Relaxed structures from a DFT study of Nb at the Σ19 (116)[1-10] symmetric tilt grain boundary in bcc Mo

They can include metastable forms and reference structures, such as a clean host or a free molecule. Learned potentials proposed many of the starting structures, and made any amorphous part.

A periodic cell (Mo107Nb), relaxed in r2SCAN with the first 14 atoms held:
108
Lattice="4.4559 6.867 0 -4.4559 6.867 0 0 0 28.1963" pbc="T T T"
Mo 1.114 2.808 0.49
Mo -1.114 4.983 0.503
Mo 1.114 9.675 0.49
Mo -1.114 11.85 0.503
Mo -3.342 7.111 1.03
Mo 1.114 7.111 1.03
Mo -1.114 2.448 1.872
Mo -1.114 9.315 1.872
Mo -1.114 6.894 26.593
Mo 3.342 6.894 26.593
Mo 1.114 4.845 27.133
Mo 1.114 11.712 27.133
Mo -1.114 2.544 27.307
Mo -1.114 9.411 27.307
Mo 1.114 4.704 2.202
Mo 1.114 11.571 2.202
Mo -1.115 6.811 2.641
Mo 3.342 6.811 2.641
Mo 1.114 2.089 3.321
Mo 1.113 8.956 3.32
Mo -1.114 4.304 3.737
Mo -1.115 11.171 3.738
Mo -3.343 6.459 4.228
Mo 1.113 6.46 4.228
Mo -1.114 1.752 4.808
Mo -1.114 8.619 4.807
Mo 1.115 3.938 5.282
Mo 1.114 10.805 5.282
Mo -1.114 6.111 5.767
Mo 3.342 6.111 5.767
Mo -3.343 8.267 6.315
Mo 1.114 8.267 6.315
Mo -1.114 3.576 6.814
Mo -1.114 10.442 6.817
Mo -3.343 5.75 7.312
Mo 1.114 5.75 7.312
Mo -1.114 7.905 7.856
Mo 3.341 7.905 7.861
Mo 1.114 3.216 8.35
Mo 1.113 10.083 8.35
Mo -1.114 5.389 8.847
Mo 3.342 5.389 8.85
Mo -3.344 7.559 9.378
Mo 1.116 7.559 9.378
Mo -1.114 2.86 9.89
Mo -1.114 9.721 9.898
Mo 1.115 5.058 10.339
Mo 1.112 11.925 10.339
Mo -1.114 7.203 10.935
Mo 3.342 7.211 10.956
Mo 1.118 2.484 11.425
Mo 1.111 9.351 11.425
Mo -1.115 4.721 11.847
Mo -1.115 11.588 11.849
Mo -3.34 6.872 12.5
Mo 1.111 6.872 12.501
Mo -1.115 2.091 12.986
Mo -1.115 8.886 13.013
Mo 1.127 4.375 13.232
Mo 1.099 11.242 13.232
Mo 1.1 1.864 14.595
Mo -1.114 4.046 14.596
Mo 1.128 8.732 14.596
Mo -1.114 10.82 14.59
Nb 3.341 6.558 14.889
Mo -1.115 6.599 15.102
Mo 1.12 4.4 15.984
Mo 1.106 11.268 15.984
Mo -1.115 2.142 16.288
Mo -1.114 8.993 16.315
Mo -3.327 6.901 16.752
Mo 1.097 6.901 16.752
Mo -1.114 4.744 17.419
Mo -1.115 11.618 17.412
Mo 1.11 2.542 17.839
Mo 1.116 9.409 17.839
Mo -1.115 7.253 18.321
Mo 3.341 7.254 18.303
Mo 1.115 5.102 18.91
Mo 1.114 11.969 18.91
Mo -1.114 2.917 19.379
Mo -1.114 9.786 19.377
Mo -3.345 7.618 19.871
Mo 1.117 7.618 19.871
Mo -1.114 5.46 20.409
Mo 3.342 5.46 20.409
Mo 1.113 3.289 20.915
Mo 1.114 10.156 20.915
Mo -1.114 7.981 21.403
Mo 3.341 7.981 21.401
Mo -3.343 5.832 21.959
Mo 1.115 5.832 21.959
Mo -1.114 3.657 22.446
Mo -1.114 10.525 22.445
Mo -3.342 8.354 22.943
Mo 1.114 8.354 22.943
Mo -1.114 6.189 23.473
Mo 3.342 6.189 23.472
Mo 1.114 4.029 23.995
Mo 1.114 10.896 23.995
Mo -1.114 1.825 24.425
Mo -1.114 8.693 24.426
Mo -3.342 6.554 25.046
Mo 1.115 6.554 25.046
Mo -1.113 4.42 25.522
Mo -1.113 11.287 25.521
Mo 1.114 2.178 25.93
Mo 1.114 9.044 25.93

A periodic cell (Mo107Nb), relaxed in r2SCAN with the first 14 atoms held:
108
Lattice="4.4559 6.867 0 -4.4559 6.867 0 0 0 28.1963" pbc="T T T"
Mo 1.114 2.808 0.49
Mo -1.114 4.983 0.503
Mo 1.114 9.675 0.49
Mo -1.114 11.85 0.503
Mo -3.342 7.111 1.03
Mo 1.114 7.111 1.03
Mo -1.114 2.448 1.872
Mo -1.114 9.315 1.872
Mo -1.114 6.894 26.593
Mo 3.342 6.894 26.593
Mo 1.114 4.845 27.133
Mo 1.114 11.712 27.133
Mo -1.114 2.544 27.307
Mo -1.114 9.411 27.307
Mo 1.115 4.683 2.206
Mo 1.114 11.55 2.205
Mo -1.114 6.786 2.636
Mo 3.342 6.786 2.636
Mo 1.114 2.047 3.317
Mo 1.114 8.911 3.317
Mo -1.114 4.259 3.738
Mo -1.113 11.126 3.738
Mo -3.342 6.405 4.23
Mo 1.114 6.405 4.231
Mo -1.113 8.549 4.8
Mo 3.343 8.549 4.799
Mo 1.115 3.86 5.282
Mo 1.115 10.726 5.282
Mo -1.112 6.028 5.759
Mo 3.341 6.028 5.759
Mo -3.341 8.166 6.319
Mo 1.115 8.168 6.322
Mo -1.114 3.475 6.808
Mo -1.112 10.341 6.809
Mo -3.341 5.638 7.312
Mo 1.115 5.637 7.313
Mo -1.108 7.787 7.852
Mo 3.339 7.787 7.852
Mo 1.115 3.085 8.345
Mo 1.115 9.953 8.35
Mo -1.111 5.265 8.817
Mo 3.341 5.265 8.816
Mo -3.34 7.399 9.383
Mo 1.116 7.41 9.4
Mo -1.12 2.69 9.88
Mo -1.104 9.557 9.88
Mo 1.116 4.907 10.325
Mo 1.115 11.762 10.314
Mo -1.109 7.03 10.975
Mo 3.34 7.03 10.974
Mo 1.115 2.222 11.373
Mo 1.116 9.122 11.441
Mo -1.103 4.534 11.744
Mo -1.122 11.4 11.744
Mo -3.34 6.687 12.58
Mo -1.147 1.92 13.071
Mo 1.115 3.973 13.088
Mo -1.079 8.785 13.073
Mo 1.115 11.007 13.134
Nb 1.115 6.571 13.226
Mo -1.079 4.295 14.494
Mo -1.145 11.163 14.494
Mo 1.116 1.963 14.67
Mo 1.115 8.944 14.723
Mo -1.127 6.799 15.186
Mo 3.355 6.799 15.186
Mo 1.116 4.614 15.889
Mo 1.116 11.48 15.897
Mo -1.104 2.379 16.288
Mo -1.122 9.246 16.288
Mo 1.114 7.109 16.728
Mo -3.341 7.097 16.771
Mo -1.109 4.942 17.383
Mo -1.118 11.809 17.383
Mo 1.115 2.731 17.818
Mo 1.115 9.607 17.834
Mo -1.112 7.434 18.325
Mo 3.34 7.434 18.324
Mo -3.341 5.258 18.881
Mo 1.114 5.26 18.873
Mo -1.113 3.074 19.367
Mo -1.114 9.941 19.367
Mo -3.341 7.76 19.866
Mo 1.115 7.76 19.857
Mo -1.113 5.595 20.401
Mo 3.343 5.595 20.401
Mo 1.115 3.417 20.904
Mo 1.115 10.285 20.91
Mo -1.112 8.103 21.401
Mo 3.341 8.103 21.4
Mo -3.341 5.941 21.949
Mo 1.115 5.941 21.948
Mo -1.113 3.759 22.438
Mo -1.114 10.626 22.437
Mo -3.341 8.445 22.934
Mo 1.115 8.444 22.932
Mo -1.113 6.267 23.471
Mo 3.343 6.267 23.471
Mo 1.115 4.098 23.99
Mo 1.115 10.965 23.992
Mo -1.113 1.888 24.422
Mo -1.114 8.755 24.422
Mo -3.342 6.599 25.046
Mo 1.114 6.599 25.045
Mo -1.113 4.457 25.52
Mo -1.113 11.324 25.52
Mo 1.114 2.214 25.924
Mo 1.114 9.081 25.924

A periodic cell (Mo107Nb), relaxed in r2SCAN with the first 14 atoms held:
108
Lattice="4.4559 6.867 0 -4.4559 6.867 0 0 0 28.1963" pbc="T T T"
Mo 1.114 2.808 0.49
Mo -1.114 4.983 0.503
Mo 1.114 9.675 0.49
Mo -1.114 11.85 0.503
Mo -3.342 7.111 1.03
Mo 1.114 7.111 1.03
Mo -1.114 2.448 1.872
Mo -1.114 9.315 1.872
Mo -1.114 6.894 26.593
Mo 3.342 6.894 26.593
Mo 1.114 4.845 27.133
Mo 1.114 11.712 27.133
Mo -1.114 2.544 27.307
Mo -1.114 9.411 27.307
Mo 1.114 4.702 2.198
Mo 1.114 11.569 2.199
Mo -1.115 6.807 2.637
Mo 3.341 6.807 2.637
Mo 1.113 2.084 3.315
Mo 1.113 8.95 3.316
Mo -1.116 4.299 3.732
Mo -1.115 11.166 3.732
Mo -3.344 6.452 4.223
Mo 1.112 6.452 4.222
Mo -1.115 1.743 4.801
Mo -1.114 8.61 4.802
Mo 1.113 3.929 5.275
Mo 1.113 10.795 5.275
Mo -1.115 6.1 5.759
Mo 3.341 6.1 5.759
Mo -3.343 8.255 6.304
Mo 1.112 8.255 6.307
Mo -1.116 3.562 6.806
Mo -1.116 10.429 6.807
Mo -3.344 5.735 7.301
Mo 1.112 5.736 7.3
Mo -1.116 7.888 7.849
Mo 3.34 7.888 7.849
Mo 1.112 3.198 8.338
Mo 1.112 10.065 8.341
Mo -1.115 5.371 8.834
Mo 3.339 5.371 8.834
Mo -3.343 7.541 9.357
Mo 1.113 7.537 9.367
Mo -1.115 2.836 9.881
Mo -1.116 9.703 9.881
Mo 1.112 5.035 10.321
Mo 1.112 11.908 10.324
Mo -1.109 7.179 10.931
Mo 3.334 7.179 10.931
Mo 1.113 2.448 11.412
Mo 1.113 9.321 11.421
Mo -1.113 4.689 11.826
Mo -1.119 11.556 11.826
Mo -3.344 6.829 12.433
Mo 1.112 6.836 12.486
Mo -1.139 2.035 13.004
Mo -1.093 8.901 13.004
Mo 1.112 4.341 13.214
Mo 1.112 11.208 13.211
Nb 1.113 1.843 14.6
Mo -1.117 4.051 14.589
Mo 1.113 8.745 14.594
Mo -1.114 10.918 14.589
Mo -1.102 6.611 15.138
Mo 3.325 6.611 15.138
Mo 1.112 4.415 15.977
Mo 1.112 11.279 15.973
Mo -1.13 2.155 16.315
Mo -1.1 9.023 16.315
Mo -3.344 6.903 16.793
Mo 1.112 6.908 16.751
Mo -1.113 4.766 17.427
Mo -1.118 11.634 17.427
Mo 1.112 2.558 17.85
Mo 1.112 9.43 17.84
Mo -1.111 7.272 18.338
Mo 3.335 7.272 18.338
Mo 1.113 5.116 18.918
Mo 1.113 11.988 18.911
Mo -1.115 2.935 19.391
Mo -1.114 9.802 19.391
Mo -3.343 7.632 19.882
Mo 1.113 7.628 19.872
Mo -1.115 5.475 20.419
Mo 3.341 5.475 20.419
Mo 1.113 3.303 20.924
Mo 1.113 10.169 20.921
Mo -1.115 7.995 21.415
Mo 3.341 7.995 21.415
Mo -3.342 5.845 21.964
Mo 1.113 5.846 21.965
Mo -1.114 3.67 22.454
Mo -1.115 10.537 22.454
Mo -3.342 8.364 22.948
Mo 1.114 8.364 22.945
Mo -1.114 6.198 23.479
Mo 3.342 6.198 23.479
Mo 1.114 4.038 23.999
Mo 1.114 10.904 24
Mo -1.114 1.833 24.431
Mo -1.114 8.7 24.431
Mo -3.341 6.56 25.049
Mo 1.114 6.56 25.05
Mo -1.114 4.425 25.526
Mo -1.113 11.292 25.526
Mo 1.114 2.183 25.931
Mo 1.114 9.05 25.931

A periodic cell (Mo107Nb), relaxed in r2SCAN with the first 14 atoms held:
108
Lattice="4.4559 6.867 0 -4.4559 6.867 0 0 0 28.1963" pbc="T T T"
Mo 1.114 2.808 0.49
Mo -1.114 4.983 0.503
Mo 1.114 9.675 0.49
Mo -1.114 11.85 0.503
Mo -3.342 7.111 1.03
Mo 1.114 7.111 1.03
Mo -1.114 2.448 1.872
Mo -1.114 9.315 1.872
Mo -1.114 6.894 26.593
Mo 3.342 6.894 26.593
Mo 1.114 4.845 27.133
Mo 1.114 11.712 27.133
Mo -1.114 2.544 27.307
Mo -1.114 9.411 27.307
Mo 1.113 4.7 2.198
Mo 1.114 11.567 2.198
Mo -1.115 6.805 2.637
Mo 3.341 6.804 2.636
Mo 1.113 2.078 3.315
Mo 1.113 8.945 3.315
Mo -1.115 4.293 3.733
Mo -1.115 11.16 3.733
Mo -3.343 6.446 4.223
Mo 1.113 6.446 4.223
Mo -1.115 1.734 4.802
Mo -1.115 8.602 4.8
Mo 1.113 3.92 5.273
Mo 1.113 10.787 5.273
Mo -1.115 6.089 5.759
Mo 3.341 6.09 5.758
Mo -3.343 8.242 6.306
Mo 1.112 8.242 6.306
Mo -1.115 3.548 6.81
Mo -1.116 10.415 6.806
Mo -3.344 5.721 7.3
Mo 1.113 5.721 7.301
Mo -1.115 7.874 7.844
Mo 3.341 7.873 7.853
Mo 1.113 3.183 8.336
Mo 1.112 10.05 8.336
Mo -1.115 5.356 8.833
Mo 3.341 5.354 8.828
Mo -3.347 7.518 9.365
Mo 1.117 7.518 9.365
Mo -1.115 2.814 9.893
Mo -1.115 9.679 9.882
Mo 1.114 5.012 10.318
Mo 1.111 11.879 10.318
Mo -1.115 7.144 10.909
Mo 3.341 7.149 10.939
Mo 1.099 2.423 11.409
Mo 1.127 9.29 11.409
Mo -1.116 4.672 11.825
Mo -1.116 11.532 11.817
Mo -3.362 6.821 12.487
Mo 1.131 6.821 12.486
Mo -1.116 2.017 13.047
Nb -1.116 8.847 13.044
Mo 1.115 4.305 13.201
Mo 1.109 11.172 13.201
Mo 1.083 1.896 14.631
Mo -1.115 4.083 14.583
Mo 1.142 8.762 14.631
Mo -1.115 10.957 14.593
Mo -1.116 6.624 15.19
Mo 3.34 6.626 15.152
Mo 1.113 4.428 15.97
Mo 1.112 11.295 15.97
Mo -1.115 2.182 16.304
Mo -1.116 9.044 16.31
Mo -3.347 6.937 16.757
Mo 1.115 6.937 16.757
Mo -1.116 4.797 17.422
Mo -1.116 11.661 17.429
Mo 1.113 2.583 17.847
Mo 1.111 9.449 17.847
Mo -1.116 7.295 18.345
Mo 3.34 7.294 18.337
Mo 1.114 5.135 18.911
Mo 1.112 12.002 18.911
Mo -1.115 2.951 19.384
Mo -1.115 9.817 19.387
Mo -3.343 7.646 19.872
Mo 1.113 7.646 19.872
Mo -1.115 5.491 20.418
Mo 3.341 5.491 20.42
Mo 1.113 3.317 20.922
Mo 1.113 10.184 20.922
Mo -1.115 8.011 21.416
Mo 3.341 8.01 21.414
Mo -3.342 5.857 21.963
Mo 1.113 5.857 21.963
Mo -1.115 3.681 22.451
Mo -1.115 10.548 22.451
Mo -3.342 8.374 22.944
Mo 1.114 8.373 22.944
Mo -1.114 6.206 23.478
Mo 3.342 6.206 23.479
Mo 1.114 4.045 23.999
Mo 1.114 10.912 23.999
Mo -1.114 1.839 24.431
Mo -1.114 8.707 24.431
Mo -3.342 6.564 25.049
Mo 1.114 6.564 25.049
Mo -1.113 4.429 25.525
Mo -1.113 11.296 25.525
Mo 1.114 2.187 25.93
Mo 1.114 9.054 25.93

A periodic cell (Mo107Nb), relaxed in r2SCAN with the first 14 atoms held:
108
Lattice="4.4559 6.867 0 -4.4559 6.867 0 0 0 28.1963" pbc="T T T"
Mo 1.114 2.808 0.49
Mo -1.114 4.983 0.503
Mo 1.114 9.675 0.49
Mo -1.114 11.85 0.503
Mo -3.342 7.111 1.03
Mo 1.114 7.111 1.03
Mo -1.114 2.448 1.872
Mo -1.114 9.315 1.872
Mo -1.114 6.894 26.593
Mo 3.342 6.894 26.593
Mo 1.114 4.845 27.133
Mo 1.114 11.712 27.133
Mo -1.114 2.544 27.307
Mo -1.114 9.411 27.307
Mo 1.114 4.705 2.201
Mo 1.114 11.572 2.201
Mo -1.115 6.812 2.64
Mo 3.341 6.812 2.64
Mo 1.113 2.091 3.32
Mo 1.113 8.958 3.32
Mo -1.115 4.306 3.736
Mo -1.115 11.173 3.736
Mo -3.344 6.461 4.227
Mo 1.112 6.462 4.227
Mo -1.115 1.754 4.807
Mo -1.115 8.621 4.807
Mo 1.113 3.94 5.281
Mo 1.113 10.808 5.28
Mo -1.115 6.113 5.765
Mo 3.34 6.113 5.765
Mo -3.344 8.27 6.314
Mo 1.112 8.27 6.313
Mo -1.116 3.578 6.815
Mo -1.116 10.445 6.815
Mo -3.344 5.753 7.309
Mo 1.112 5.753 7.309
Mo -1.116 7.908 7.858
Mo 3.34 7.908 7.858
Mo 1.112 3.219 8.347
Mo 1.112 10.085 8.347
Mo -1.116 5.392 8.844
Mo 3.34 5.392 8.844
Mo -3.344 7.561 9.376
Mo 1.112 7.561 9.375
Mo -1.116 2.858 9.895
Mo -1.116 9.725 9.895
Mo 1.112 5.061 10.334
Mo 1.112 11.928 10.333
Mo -1.117 7.207 10.943
Mo 3.341 7.207 10.943
Mo 1.112 2.48 11.422
Mo 1.112 9.346 11.424
Mo -1.118 4.721 11.838
Mo -1.116 11.588 11.838
Mo -3.345 6.879 12.499
Mo 1.111 6.875 12.492
Mo -1.12 2.053 13.014
Mo -1.114 8.92 13.013
Mo 1.111 4.37 13.223
Mo 1.111 11.239 13.219
Mo 1.111 1.905 14.575
Mo -1.117 4.043 14.588
Mo 1.112 8.758 14.589
Mo -1.117 10.91 14.588
Mo -1.065 6.613 15.067
Mo 3.287 6.613 15.067
Mo 1.111 4.39 15.975
Mo 1.111 11.222 15.969
Mo -1.121 2.139 16.289
Mo -1.112 9.007 16.289
Nb -3.345 6.901 16.707
Mo 1.111 6.901 16.732
Mo -1.115 4.752 17.418
Mo -1.119 11.619 17.417
Mo 1.111 2.551 17.843
Mo 1.111 9.41 17.838
Mo -1.106 7.257 18.324
Mo 3.328 7.257 18.325
Mo 1.112 5.095 18.908
Mo 1.112 11.965 18.911
Mo -1.116 2.915 19.381
Mo -1.116 9.782 19.381
Mo -3.344 7.615 19.867
Mo 1.112 7.614 19.863
Mo -1.115 5.461 20.411
Mo 3.339 5.46 20.411
Mo 1.112 3.289 20.919
Mo 1.112 10.157 20.913
Mo -1.116 7.984 21.408
Mo 3.341 7.984 21.408
Mo -3.343 5.833 21.96
Mo 1.112 5.833 21.957
Mo -1.115 3.658 22.446
Mo -1.115 10.525 22.446
Mo -3.343 8.353 22.942
Mo 1.113 8.352 22.941
Mo -1.114 6.189 23.474
Mo 3.342 6.189 23.473
Mo 1.114 4.029 23.996
Mo 1.114 10.896 23.995
Mo -1.114 1.825 24.428
Mo -1.114 8.692 24.428
Mo -3.342 6.554 25.046
Mo 1.114 6.554 25.046
Mo -1.113 4.42 25.522
Mo -1.113 11.288 25.522
Mo 1.114 2.178 25.929
Mo 1.114 9.046 25.93

A periodic cell (Mo107Nb), relaxed in r2SCAN with the first 14 atoms held:
108
Lattice="4.4559 6.867 0 -4.4559 6.867 0 0 0 28.1963" pbc="T T T"
Mo 1.114 2.808 0.49
Mo -1.114 4.983 0.503
Mo 1.114 9.675 0.49
Mo -1.114 11.85 0.503
Mo -3.342 7.111 1.03
Mo 1.114 7.111 1.03
Mo -1.114 2.448 1.872
Mo -1.114 9.315 1.872
Mo -1.114 6.894 26.593
Mo 3.342 6.894 26.593
Mo 1.114 4.845 27.133
Mo 1.114 11.712 27.133
Mo -1.114 2.544 27.307
Mo -1.114 9.411 27.307
Mo 1.114 4.701 2.199
Mo 1.114 11.568 2.199
Mo -1.115 6.806 2.638
Mo 3.341 6.806 2.638
Mo 1.113 2.08 3.316
Mo 1.113 8.948 3.316
Mo -1.115 4.295 3.735
Mo -1.115 11.162 3.735
Mo -3.343 6.449 4.225
Mo 1.112 6.449 4.225
Mo -1.115 1.738 4.803
Mo -1.115 8.605 4.803
Mo 1.113 3.923 5.276
Mo 1.113 10.79 5.276
Mo -1.115 6.094 5.761
Mo 3.341 6.094 5.76
Mo -3.343 8.248 6.308
Mo 1.113 8.248 6.308
Mo -1.115 3.554 6.811
Mo -1.115 10.421 6.81
Mo -3.343 5.727 7.303
Mo 1.112 5.727 7.303
Mo -1.115 7.879 7.853
Mo 3.341 7.878 7.853
Mo 1.112 3.187 8.341
Mo 1.113 10.054 8.341
Mo -1.115 5.361 8.834
Mo 3.341 5.361 8.832
Mo -3.342 7.525 9.368
Mo 1.112 7.526 9.368
Mo -1.115 2.818 9.89
Mo -1.115 9.688 9.888
Mo 1.113 5.024 10.32
Mo 1.112 11.891 10.32
Mo -1.115 7.164 10.942
Mo 3.341 7.165 10.941
Mo 1.114 2.429 11.414
Mo 1.112 9.296 11.414
Mo -1.116 4.67 11.819
Mo -1.116 11.543 11.813
Mo -3.342 6.829 12.487
Mo 1.111 6.828 12.487
Mo -1.116 2.008 13.038
Mo -1.116 8.889 13.032
Mo 1.103 4.308 13.195
Mo 1.121 11.175 13.195
Mo 1.101 1.89 14.586
Mo -1.115 4.067 14.585
Mo 1.125 8.757 14.586
Mo -1.116 10.965 14.555
Mo -1.116 6.595 15.11
Mo 3.34 6.632 15.145
Mo 1.115 4.427 15.963
Mo 1.109 11.294 15.963
Mo -1.115 2.172 16.303
Nb -1.115 9.03 16.289
Mo -3.351 6.925 16.746
Mo 1.119 6.925 16.746
Mo -1.116 4.79 17.417
Mo -1.116 11.654 17.42
Mo 1.096 2.574 17.851
Mo 1.129 9.441 17.851
Mo -1.116 7.276 18.344
Mo 3.34 7.277 18.333
Mo 1.112 5.125 18.908
Mo 1.113 11.992 18.908
Mo -1.115 2.943 19.378
Mo -1.115 9.811 19.387
Mo -3.345 7.638 19.87
Mo 1.116 7.638 19.87
Mo -1.115 5.485 20.414
Mo 3.341 5.484 20.419
Mo 1.114 3.312 20.921
Mo 1.112 10.179 20.922
Mo -1.115 8.004 21.413
Mo 3.341 8.003 21.409
Mo -3.343 5.851 21.96
Mo 1.114 5.851 21.96
Mo -1.114 3.675 22.448
Mo -1.114 10.542 22.452
Mo -3.342 8.368 22.943
Mo 1.113 8.368 22.943
Mo -1.114 6.202 23.476
Mo 3.342 6.202 23.477
Mo 1.114 4.042 23.998
Mo 1.114 10.909 23.998
Mo -1.114 1.836 24.429
Mo -1.114 8.703 24.43
Mo -3.341 6.562 25.047
Mo 1.114 6.562 25.047
Mo -1.113 4.427 25.524
Mo -1.113 11.295 25.524
Mo 1.114 2.185 25.93
Mo 1.114 9.052 25.93

A periodic cell (Mo107Nb), relaxed in r2SCAN with the first 14 atoms held:
108
Lattice="4.4559 6.867 0 -4.4559 6.867 0 0 0 28.1963" pbc="T T T"
Mo 1.114 2.808 0.49
Mo -1.114 4.983 0.503
Mo 1.114 9.675 0.49
Mo -1.114 11.85 0.503
Mo -3.342 7.111 1.03
Mo 1.114 7.111 1.03
Mo -1.114 2.448 1.872
Mo -1.114 9.315 1.872
Mo -1.114 6.894 26.593
Mo 3.342 6.894 26.593
Mo 1.114 4.845 27.133
Mo 1.114 11.712 27.133
Mo -1.114 2.544 27.307
Mo -1.114 9.411 27.307
Mo 1.114 4.695 2.198
Mo 1.114 11.562 2.198
Mo -1.115 6.797 2.636
Mo 3.341 6.797 2.635
Mo 1.113 2.065 3.313
Mo 1.113 8.932 3.313
Mo -1.115 4.28 3.733
Mo -1.115 11.147 3.733
Mo -3.343 6.43 4.222
Mo 1.112 6.43 4.222
Mo -1.115 8.581 4.799
Mo 3.341 8.581 4.799
Mo 1.113 3.897 5.273
Mo 1.114 10.764 5.273
Mo -1.115 6.066 5.757
Mo 3.341 6.066 5.755
Mo -3.343 8.215 6.305
Mo 1.113 8.215 6.305
Mo -1.116 3.519 6.805
Mo -1.115 10.386 6.804
Mo -3.343 5.691 7.296
Mo 1.113 5.69 7.296
Mo -1.115 7.836 7.85
Mo 3.34 7.838 7.849
Mo 1.113 3.142 8.335
Mo 1.111 10.009 8.335
Mo -1.116 5.316 8.826
Mo 3.34 5.319 8.817
Mo -3.342 7.476 9.368
Mo 1.112 7.476 9.368
Mo -1.115 2.763 9.88
Mo -1.115 9.629 9.876
Mo 1.115 4.975 10.301
Mo 1.111 11.842 10.301
Mo 3.341 7.107 10.945
Mo -1.115 7.107 10.951
Mo 1.107 2.356 11.409
Mo 1.118 9.223 11.409
Mo -1.116 4.607 11.794
Mo -1.116 11.465 11.765
Mo -3.358 6.771 12.506
Mo 1.126 6.771 12.506
Mo -1.116 8.847 13.049
Mo -1.117 1.979 13.066
Mo 1.081 4.232 13.155
Mo 1.142 11.099 13.155
Nb -1.116 11.052 14.534
Mo 1.12 1.931 14.617
Mo -1.116 4.136 14.57
Mo 1.104 8.798 14.617
Mo -1.117 6.687 15.168
Mo 3.339 6.752 15.219
Mo 1.096 4.491 15.958
Mo 1.126 11.358 15.959
Mo -1.116 2.24 16.311
Mo -1.117 9.104 16.312
Mo -3.343 6.994 16.762
Mo 1.109 6.994 16.761
Mo -1.117 4.848 17.415
Mo -1.117 11.715 17.419
Mo 1.11 2.633 17.84
Mo 1.112 9.5 17.84
Mo -1.117 7.346 18.328
Mo 3.339 7.343 18.351
Mo -3.344 5.18 18.91
Mo 1.111 5.18 18.909
Mo -1.116 2.994 19.383
Mo -1.116 9.863 19.388
Mo -3.342 7.687 19.87
Mo 1.11 7.686 19.87
Mo -1.116 5.526 20.418
Mo 3.34 5.529 20.419
Mo 1.113 3.352 20.918
Mo 1.111 10.218 20.918
Mo -1.116 8.042 21.41
Mo 3.34 8.044 21.415
Mo -3.344 5.887 21.962
Mo 1.113 5.887 21.962
Mo -1.115 3.709 22.45
Mo -1.115 10.575 22.451
Mo -3.343 8.399 22.942
Mo 1.113 8.399 22.942
Mo -1.114 6.228 23.479
Mo 3.342 6.228 23.478
Mo 1.113 4.064 23.997
Mo 1.114 10.931 23.997
Mo -1.114 1.857 24.43
Mo -1.114 8.723 24.429
Mo -3.341 6.577 25.05
Mo 1.113 6.577 25.05
Mo -1.114 4.44 25.525
Mo -1.114 11.307 25.526
Mo 1.113 2.197 25.928
Mo 1.114 9.064 25.929

A slab (Mo107Nb), relaxed in r2SCAN with the first 14 atoms held:
108
Lattice="4.4559 6.867 0 -4.4559 6.867 0 0 0 39.98" pbc="T T F"
Mo -1.113 6.954 18.646
Mo 3.343 6.954 18.646
Mo 1.115 4.88 19.193
Mo 1.115 11.747 19.193
Mo -1.113 2.616 19.312
Mo -1.113 9.483 19.312
Mo 1.115 2.745 20.704
Mo -1.113 4.949 20.741
Mo 1.115 9.612 20.704
Mo -1.113 11.816 20.741
Mo -3.341 7.062 21.288
Mo 1.115 7.062 21.288
Mo -1.113 2.389 22.086
Mo -1.113 9.256 22.086
Mo -1.113 4.18 6.501
Mo -1.113 11.047 6.5
Mo 1.115 1.937 6.999
Mo 1.115 8.804 6.999
Mo -1.113 6.525 7.424
Mo 3.343 6.525 7.424
Mo 1.115 4.436 7.796
Mo 1.115 11.303 7.796
Mo -1.113 2.317 8.276
Mo -1.113 9.184 8.276
Mo -3.341 7.005 8.816
Mo 1.115 7.005 8.816
Mo -1.113 4.845 9.397
Mo -1.113 11.712 9.397
Mo 1.115 2.677 9.897
Mo 1.115 9.544 9.897
Mo -1.113 7.364 10.406
Mo 3.343 7.364 10.406
Mo -3.341 5.192 10.884
Mo 1.115 5.192 10.884
Mo -1.113 3.014 11.396
Mo -1.113 9.881 11.396
Mo -3.341 7.712 11.908
Mo 1.115 7.712 11.908
Mo -1.113 5.551 12.44
Mo 3.343 5.551 12.44
Mo 1.115 3.39 12.954
Mo 1.115 10.257 12.954
Mo -1.113 8.078 13.436
Mo 3.343 8.078 13.436
Mo -3.341 5.92 13.975
Mo 1.115 5.92 13.975
Mo -1.113 3.746 14.47
Mo -1.113 10.613 14.47
Mo -3.341 8.433 14.959
Mo 1.115 8.433 14.959
Mo -1.113 6.267 15.511
Mo 3.343 6.267 15.511
Mo 1.115 4.114 16.023
Mo 1.115 10.98 16.023
Mo -1.113 1.902 16.448
Mo -1.113 8.769 16.448
Mo -3.341 6.629 17.088
Mo 1.115 6.629 17.088
Mo -1.113 4.502 17.547
Mo -1.113 11.369 17.548
Mo 1.115 2.26 17.933
Mo 1.115 9.127 17.933
Mo 1.114 4.636 22.432
Mo 1.115 11.503 22.432
Mo -1.113 6.748 22.877
Mo 3.343 6.747 22.875
Mo 1.114 2.02 23.544
Mo 1.115 8.887 23.544
Mo -1.113 4.236 23.959
Mo -1.113 11.102 23.963
Mo -3.341 6.385 24.461
Mo 1.114 6.385 24.461
Mo -1.113 8.545 25.033
Mo 3.343 8.544 25.034
Mo 1.116 3.863 25.511
Mo 1.113 10.73 25.511
Mo -1.113 6.033 26.006
Mo 3.342 6.033 26.003
Mo -3.341 8.19 26.545
Mo 1.114 8.191 26.545
Mo -1.114 3.504 27.028
Mo -1.114 10.367 27.034
Mo -3.342 5.664 27.541
Mo 1.115 5.664 27.541
Mo -1.114 7.825 28.071
Mo 3.342 7.823 28.079
Mo 1.116 3.127 28.582
Mo 1.112 9.994 28.582
Mo -1.114 5.307 29.098
Mo 3.342 5.302 29.089
Mo -3.345 7.475 29.575
Mo 1.118 7.475 29.575
Mo -1.114 2.791 30.085
Mo -1.114 9.645 30.109
Mo 1.114 4.952 30.583
Mo 1.114 11.819 30.583
Mo -1.114 7.108 31.156
Mo 3.342 7.104 31.166
Mo 1.1 2.425 31.693
Mo 1.128 9.292 31.692
Mo -1.114 4.551 32.194
Mo -1.114 11.423 32.178
Mo -3.353 6.634 32.553
Mo 1.124 6.634 32.553
Mo -1.115 2.059 32.985
Nb -1.114 8.879 33.108
Mo 1.115 4.292 33.48
Mo 1.111 11.16 33.48
